Relaxed structures: Fm-3m PbTe(110) on P42/mnm SnO2(100)

1 cell of PbTe(110) on 2 of SnO2(100), with [1-10] along [010]; the film is strained by +3.3% and −1.5% in the plane and −2.2% along its normal. The learned potential PET-MAD placed the film on the substrate, for up to three pairs of terminations. DFT then relaxed up to 6 Å on each side of the interface, with the rest of the substrate held and the rest of the film rigid, and the same atoms of each slab alone.

The interface (32 O, 10 Pb, 16 Sn and 10 Te atoms), relaxed in r2SCAN+rVV10:
68
Lattice="0 4.7519 0 -6.4097 0 0 0 0 53.76" pbc="T T F"
O -3.206 1.725 6.655
O -0.001 1.725 6.655
Sn -4.808 2.321 7.689
Sn -1.603 2.321 7.689
O -3.205 3.425 8.549
O 0 3.425 8.549
O -4.809 0.973 9.206
O -1.604 0.973 9.206
Sn -3.206 0.005 10.091
Sn -0.001 0.005 10.091
O -4.809 3.822 10.999
O -1.604 3.822 10.999
O -3.205 1.451 11.55
O 0 1.451 11.55
Sn -4.807 2.376 12.463
Sn -1.602 2.376 12.463
O -3.205 3.3 13.387
O 0 3.3 13.387
O -4.807 0.923 13.915
O -1.602 0.923 13.915
Sn -3.205 0 14.839
Sn 0 0 14.839
O -4.807 3.828 15.763
O -1.602 3.828 15.763
O -3.205 1.452 16.291
O 0 1.452 16.291
Sn -4.807 2.376 17.215
Sn -1.602 2.376 17.215
O -3.205 3.3 18.139
O 0 3.3 18.139
O -4.807 0.923 18.667
O -1.602 0.923 18.667
Sn -3.205 0 19.591
Sn 0 0 19.591
O -4.816 3.818 20.495
O -1.593 3.818 20.495
O 0 1.453 21.048
O -3.205 1.411 21.085
Sn -4.83 2.386 21.963
Sn -1.579 2.386 21.963
O -3.205 3.343 22.756
O 0 3.371 22.911
O -4.837 1.037 23.503
O -1.572 1.036 23.503
Sn -3.205 0.005 24.158
Sn 0 4.681 24.54
O -4.631 3.868 25.265
O -1.777 3.868 25.264
Pb -3.205 2.323 26.54
Te 0.001 1.547 26.911
Te -3.204 3.907 29.036
Pb -6.408 4.087 28.998
Te -6.408 1.525 31.279
Pb -3.203 1.525 31.279
Pb -6.408 3.901 33.529
Te -3.203 3.901 33.529
Te -6.408 1.525 35.779
Pb -3.203 1.525 35.779
Pb -6.408 3.901 38.028
Te -3.203 3.901 38.028
Te -6.408 1.525 40.278
Pb -3.203 1.525 40.278
Pb -6.408 3.901 42.527
Te -3.203 3.901 42.527
Te -0.009 1.523 44.859
Pb -3.212 1.525 45.022
Pb -6.398 3.902 46.854
Te -3.215 3.9 47.073

The strained slab of Fm-3m PbTe(110) alone (10 Pb and 10 Te atoms), relaxed in r2SCAN+rVV10:
20
Lattice="0 4.7519 0 -6.4097 0 0 0 0 33.6" pbc="T T F"
Te -0.054 1.542 6.629
Pb -3.079 1.547 6.85
Pb -0.008 3.922 8.693
Te -3.225 3.925 8.844
Te -6.405 1.551 11.178
Pb -3.201 1.551 11.178
Pb -6.405 3.927 13.427
Te -3.201 3.927 13.427
Te -6.405 1.551 15.677
Pb -3.201 1.551 15.677
Pb -6.405 3.927 17.926
Te -3.201 3.927 17.926
Te -6.405 1.551 20.175
Pb -3.201 1.551 20.175
Pb -6.405 3.927 22.425
Te -3.201 3.927 22.425
Te -0.006 1.549 24.757
Pb -3.209 1.551 24.92
Pb -6.395 3.928 26.752
Te -3.212 3.926 26.971
